Relaxed surfaces of GeMn2O6 (Pbcn)

Miller indices refer to the conventional cell with roughly a = 13.0 Å, b = 5.3 Å, c = 4.7 Å. A slab's termination, or an adsorbate's site, needn't be the most stable one. Unless it was free, the lattice is the bulk crystal's, which may come from another functional.

A (210) slab with NH3 added as an adsorbate (16 Ge, 3 H, 32 Mn, 1 N and 96 O atoms), relaxed in r2SCAN with the first 40 atoms held:
148
Lattice="9.5679 0 0 0 16.6856 0 0 0 23.3257" pbc="T T F"
O 0.459 7.036 5.902
O 5.243 7.036 5.902
O 4.694 4.432 6.125
O 9.478 4.432 6.124
Mn 3.901 6.081 6.504
Mn 8.685 6.082 6.505
O 2.18 10.304 6.585
O 6.964 10.305 6.585
O 2.92 7.769 6.707
O 7.704 7.769 6.707
O 2.176 5.511 7.074
O 6.96 5.512 7.075
Ge 1.247 3.996 7.189
Ge 6.031 3.996 7.189
Mn 3.603 9.457 7.184
Mn 8.387 9.457 7.184
O 0.242 13.674 7.217
O 5.026 13.674 7.217
O 2.569 2.867 7.397
O 7.354 2.867 7.397
O 4.475 11.103 7.398
O 9.259 11.103 7.398
Mn 1.344 7.179 7.479
Mn 6.128 7.179 7.479
O 0.5 8.807 7.775
O 5.284 8.807 7.775
Ge 3.706 12.761 7.941
Ge 8.49 12.761 7.941
O 2.022 0.295 7.991
O 6.806 0.296 7.991
O 4.546 6.229 8.146
O 9.33 6.229 8.146
O 2.739 14.468 8.14
O 7.523 14.468 8.14
Mn 1.292 10.445 8.174
Mn 6.076 10.445 8.174
O 2.075 12.158 8.387
O 6.858 12.158 8.388
Mn 3.442 16.164 8.613
Mn 8.226 16.164 8.613
O 4.327 1.124 8.747
O 9.11 1.122 8.747
O 0.254 3.694 8.662
O 5.039 3.696 8.662
O 2.862 9.572 8.796
O 7.644 9.573 8.796
Ge 1.174 13.857 8.849
Ge 5.942 13.865 8.807
Mn 3.411 2.796 9.078
Mn 8.195 2.796 9.077
O 0.34 15.488 9.18
O 5.127 15.489 9.18
O 2.083 7.043 9.28
O 6.866 7.044 9.281
Mn 1.119 0.451 9.541
Mn 5.901 0.456 9.542
O 2.665 4.465 9.534
O 7.449 4.465 9.534
O 4.506 12.893 9.555
O 9.283 12.885 9.561
Ge 3.559 6.118 9.843
Ge 8.342 6.116 9.843
O 1.902 2.144 9.912
O 6.686 2.145 9.912
O 0.485 10.373 9.972
O 5.271 10.381 9.975
O 4.448 7.815 10.236
O 9.231 7.811 10.233
O 2.705 16.279 10.235
O 7.489 16.279 10.235
Mn 1.049 3.762 10.342
Mn 5.833 3.763 10.343
Mn 3.721 9.547 10.48
Mn 8.502 9.541 10.478
O 0.324 5.49 10.59
O 5.109 5.491 10.591
O 2.04 13.71 10.61
O 6.851 13.714 10.591
O 4.285 2.928 10.851
O 9.068 2.926 10.851
O 2.858 11.159 10.906
O 7.651 11.163 10.91
Ge 1.216 7.189 10.978
Ge 6 7.193 10.979
O 0.259 0.414 11.269
O 5.046 0.414 11.265
O 2.108 8.836 11.291
O 6.888 8.842 11.293
Mn 3.608 12.871 11.265
Mn 8.44 12.853 11.276
O 2.69 6.26 11.545
O 7.473 6.261 11.546
O 4.421 14.507 11.645
O 9.211 14.507 11.645
Mn 1.353 10.505 11.736
Mn 6.139 10.521 11.744
O 1.913 3.735 12.026
O 6.696 3.732 12.028
Ge 3.605 16.123 12.009
Ge 8.385 16.126 11.994
O 0.431 12.149 12.062
O 5.228 12.186 12.065
O 4.515 9.615 12.164
O 9.298 9.594 12.156
Mn 6.104 13.817 12.205
Mn 1.299 13.803 12.343
O 7.478 1.15 12.426
O 2.701 1.159 12.422
Mn 3.485 2.863 12.646
Mn 8.265 2.859 12.646
O 0.225 7.071 12.679
O 5.008 7.077 12.68
O 2.031 15.545 12.711
O 6.816 15.523 12.695
O 7.534 13.014 12.843
Ge 5.848 0.541 12.878
Ge 1.071 0.556 12.87
O 2.779 12.992 12.854
O 9.057 4.496 13.05
O 4.276 4.5 13.051
Mn 3.427 6.126 13.345
Mn 8.21 6.122 13.345
O 0.302 2.204 13.423
O 5.082 2.202 13.426
O 2.195 10.435 13.433
O 6.994 10.443 13.434
Mn 1.172 3.85 13.637
Mn 5.954 3.846 13.639
Ge 3.521 9.309 13.631
Ge 8.304 9.3 13.625
O 4.524 16.321 13.606
O 9.294 16.359 13.615
O 2.594 7.792 13.751
O 7.376 7.788 13.751
O 1.852 5.536 14.119
O 6.635 5.534 14.121
O 2.593 3.001 14.238
O 7.377 2.996 14.238
N 0.554 13.797 14.22
Mn 0.869 7.222 14.319
Mn 5.651 7.222 14.321
H 9.35 13.138 14.272
H 0.2 14.753 14.371
O 0.07 8.874 14.701
O 4.855 8.874 14.702
O 4.31 6.269 14.925
O 9.095 6.267 14.924
H 1.279 13.555 14.887

A (210) slab with NH3 added as an adsorbate (16 Ge, 3 H, 32 Mn, 1 N and 96 O atoms), relaxed in r2SCAN with the first 40 atoms held:
148
Lattice="9.5679 0 0 0 16.6856 0 0 0 23.3257" pbc="T T F"
O 0.459 7.036 5.902
O 5.243 7.036 5.902
O 4.694 4.432 6.125
O 9.478 4.432 6.124
Mn 3.901 6.081 6.504
Mn 8.685 6.082 6.505
O 2.18 10.304 6.585
O 6.964 10.305 6.585
O 2.92 7.769 6.707
O 7.704 7.769 6.707
O 2.176 5.511 7.074
O 6.96 5.512 7.075
Ge 1.247 3.996 7.189
Ge 6.031 3.996 7.189
Mn 3.603 9.457 7.184
Mn 8.387 9.457 7.184
O 0.242 13.674 7.217
O 5.026 13.674 7.217
O 2.569 2.867 7.397
O 7.354 2.867 7.397
O 4.475 11.103 7.398
O 9.259 11.103 7.398
Mn 1.344 7.179 7.479
Mn 6.128 7.179 7.479
O 0.5 8.807 7.775
O 5.284 8.807 7.775
Ge 3.706 12.761 7.941
Ge 8.49 12.761 7.941
O 2.022 0.295 7.991
O 6.806 0.296 7.991
O 4.546 6.229 8.146
O 9.33 6.229 8.146
O 2.739 14.468 8.14
O 7.523 14.468 8.14
Mn 1.292 10.445 8.174
Mn 6.076 10.445 8.174
O 2.075 12.158 8.387
O 6.858 12.158 8.388
Mn 3.442 16.164 8.613
Mn 8.226 16.164 8.613
O 4.327 1.124 8.747
O 9.11 1.122 8.748
O 0.255 3.694 8.662
O 5.039 3.695 8.663
O 2.862 9.572 8.796
O 7.644 9.572 8.796
Ge 1.174 13.857 8.846
Ge 5.942 13.864 8.806
Mn 3.412 2.795 9.078
Mn 8.196 2.794 9.077
O 0.341 15.487 9.18
O 5.127 15.488 9.18
O 2.083 7.041 9.28
O 6.867 7.042 9.281
Mn 1.12 0.45 9.541
Mn 5.902 0.454 9.543
O 2.666 4.464 9.535
O 7.45 4.464 9.535
O 4.507 12.891 9.554
O 9.284 12.884 9.56
Ge 3.56 6.116 9.843
Ge 8.342 6.114 9.843
O 1.903 2.143 9.913
O 6.688 2.143 9.913
O 0.486 10.37 9.971
O 5.272 10.379 9.975
O 4.449 7.813 10.236
O 9.232 7.809 10.234
O 2.706 16.278 10.235
O 7.49 16.277 10.235
Mn 1.05 3.76 10.343
Mn 5.834 3.761 10.343
Mn 3.723 9.545 10.48
Mn 8.503 9.538 10.478
O 0.325 5.488 10.59
O 5.11 5.489 10.591
O 2.043 13.708 10.61
O 6.852 13.711 10.591
O 4.286 2.925 10.852
O 9.07 2.923 10.851
O 2.859 11.157 10.906
O 7.652 11.16 10.91
Ge 1.216 7.186 10.978
Ge 6.001 7.19 10.98
O 0.26 0.411 11.27
O 5.048 0.411 11.266
O 2.11 8.833 11.291
O 6.89 8.839 11.294
Mn 8.442 12.85 11.274
Mn 3.611 12.868 11.266
O 2.691 6.257 11.546
O 7.474 6.258 11.546
O 4.425 14.504 11.644
O 9.212 14.504 11.644
Mn 1.355 10.502 11.737
Mn 6.141 10.517 11.745
O 1.915 3.732 12.027
O 6.698 3.728 12.028
Ge 3.608 16.118 12.011
Ge 8.389 16.121 11.999
O 0.433 12.146 12.06
O 5.23 12.184 12.066
O 4.516 9.613 12.164
O 9.3 9.591 12.157
Mn 6.107 13.815 12.205
Mn 1.301 13.8 12.341
O 7.482 1.144 12.431
O 2.704 1.155 12.424
Mn 3.486 2.86 12.647
Mn 8.267 2.856 12.647
O 0.226 7.068 12.68
O 5.01 7.073 12.681
O 2.034 15.541 12.71
O 6.818 15.519 12.695
O 7.537 13.009 12.843
Ge 5.85 0.539 12.879
Ge 1.074 0.553 12.871
O 2.78 12.989 12.855
O 9.059 4.493 13.05
O 4.278 4.496 13.051
Mn 3.429 6.123 13.345
Mn 8.212 6.119 13.346
O 0.303 2.201 13.424
O 5.084 2.199 13.427
O 2.196 10.433 13.434
O 6.995 10.439 13.434
Mn 1.174 3.847 13.638
Mn 5.957 3.843 13.64
Ge 3.522 9.306 13.63
Ge 8.307 9.296 13.625
O 4.528 16.317 13.608
O 9.303 16.351 13.617
O 2.595 7.789 13.751
O 7.377 7.784 13.752
O 1.853 5.532 14.12
O 6.636 5.53 14.121
O 2.595 2.998 14.239
O 7.38 2.994 14.239
H 9.281 13.191 14.222
N 0.547 13.773 14.217
Mn 0.871 7.218 14.32
Mn 5.653 7.219 14.322
H 0.27 14.74 14.419
O 0.072 8.87 14.702
O 4.857 8.87 14.702
O 4.311 6.265 14.926
O 9.097 6.263 14.925
H 1.236 13.42 14.869

A (210) slab (16 Ge, 32 Mn and 96 O atoms), relaxed in r2SCAN with the first 40 atoms held:
144
Lattice="9.5679 0 0 0 16.6856 0 0 0 23.3257" pbc="T T F"
O 0.459 7.036 5.902
O 5.243 7.036 5.902
O 4.694 4.432 6.125
O 9.478 4.432 6.124
Mn 3.901 6.081 6.504
Mn 8.685 6.082 6.505
O 2.18 10.304 6.585
O 6.964 10.305 6.585
O 2.92 7.769 6.707
O 7.704 7.769 6.707
O 2.176 5.511 7.074
O 6.96 5.512 7.075
Ge 1.247 3.996 7.189
Ge 6.031 3.996 7.189
Mn 3.603 9.457 7.184
Mn 8.387 9.457 7.184
O 0.242 13.674 7.217
O 5.026 13.674 7.217
O 2.569 2.867 7.397
O 7.354 2.867 7.397
O 4.475 11.103 7.398
O 9.259 11.103 7.398
Mn 1.344 7.179 7.479
Mn 6.128 7.179 7.479
O 0.5 8.807 7.775
O 5.284 8.807 7.775
Ge 3.706 12.761 7.941
Ge 8.49 12.761 7.941
O 2.022 0.295 7.991
O 6.806 0.296 7.991
O 4.546 6.229 8.146
O 9.33 6.229 8.146
O 2.739 14.468 8.14
O 7.523 14.468 8.14
Mn 1.292 10.445 8.174
Mn 6.076 10.445 8.174
O 2.075 12.158 8.387
O 6.858 12.158 8.388
Mn 3.442 16.164 8.613
Mn 8.226 16.164 8.613
O 4.328 1.12 8.748
O 9.112 1.12 8.749
O 0.256 3.693 8.663
O 5.041 3.693 8.663
O 2.863 9.574 8.796
O 7.647 9.573 8.796
Ge 1.161 13.867 8.809
Ge 5.945 13.867 8.809
Mn 3.413 2.795 9.078
Mn 8.197 2.795 9.078
O 0.344 15.486 9.181
O 5.128 15.486 9.182
O 2.085 7.043 9.28
O 6.868 7.042 9.28
Mn 1.122 0.453 9.546
Mn 5.905 0.453 9.546
O 2.667 4.463 9.534
O 7.451 4.463 9.534
O 4.51 12.889 9.557
O 9.293 12.889 9.557
Ge 3.56 6.115 9.844
Ge 8.344 6.114 9.844
O 1.906 2.142 9.914
O 6.689 2.142 9.914
O 0.491 10.378 9.973
O 5.275 10.378 9.974
O 4.452 7.813 10.235
O 9.236 7.812 10.235
O 2.709 16.277 10.235
O 7.493 16.277 10.235
Mn 1.051 3.759 10.345
Mn 5.835 3.76 10.345
Mn 3.727 9.542 10.48
Mn 8.511 9.542 10.479
O 0.327 5.489 10.59
O 5.111 5.489 10.59
O 2.069 13.709 10.591
O 6.853 13.709 10.591
O 4.287 2.923 10.851
O 9.071 2.923 10.852
O 2.873 11.159 10.91
O 7.657 11.159 10.911
Ge 1.218 7.187 10.98
Ge 6.002 7.187 10.981
O 0.269 0.411 11.269
O 5.053 0.412 11.269
O 2.112 8.838 11.29
O 6.896 8.838 11.29
Mn 3.657 12.848 11.279
Mn 8.441 12.849 11.28
O 2.694 6.259 11.544
O 7.478 6.259 11.544
O 4.435 14.501 11.645
O 9.219 14.5 11.645
Mn 1.365 10.506 11.746
Mn 6.149 10.506 11.746
O 1.915 3.728 12.028
O 6.699 3.728 12.028
Ge 3.617 16.12 12.017
Ge 8.401 16.12 12.017
O 0.451 12.18 12.076
O 5.235 12.18 12.077
O 4.522 9.608 12.161
O 9.306 9.608 12.162
Mn 1.337 13.821 12.213
Mn 6.12 13.821 12.213
O 2.704 1.144 12.438
O 7.488 1.144 12.439
Mn 3.486 2.856 12.651
Mn 8.271 2.856 12.652
O 0.233 7.073 12.678
O 5.017 7.073 12.678
O 2.039 15.518 12.687
O 6.823 15.518 12.687
O 2.757 13.005 12.835
O 7.54 13.005 12.835
Ge 1.073 0.539 12.884
Ge 5.857 0.539 12.885
O 4.278 4.494 13.049
O 9.063 4.494 13.05
Mn 3.434 6.122 13.346
Mn 8.218 6.122 13.346
O 0.303 2.198 13.427
O 5.087 2.198 13.427
O 2.209 10.435 13.428
O 6.993 10.435 13.428
Mn 1.175 3.844 13.641
Mn 5.959 3.844 13.641
Ge 3.531 9.306 13.635
Ge 8.315 9.306 13.635
O 4.536 16.313 13.609
O 9.32 16.312 13.609
O 2.602 7.79 13.75
O 7.386 7.79 13.75
O 1.859 5.532 14.118
O 6.642 5.532 14.117
O 2.598 2.997 14.24
O 7.382 2.997 14.24
Mn 0.878 7.22 14.32
Mn 5.662 7.22 14.32
O 0.084 8.87 14.699
O 4.868 8.87 14.699
O 4.319 6.266 14.922
O 9.103 6.266 14.922
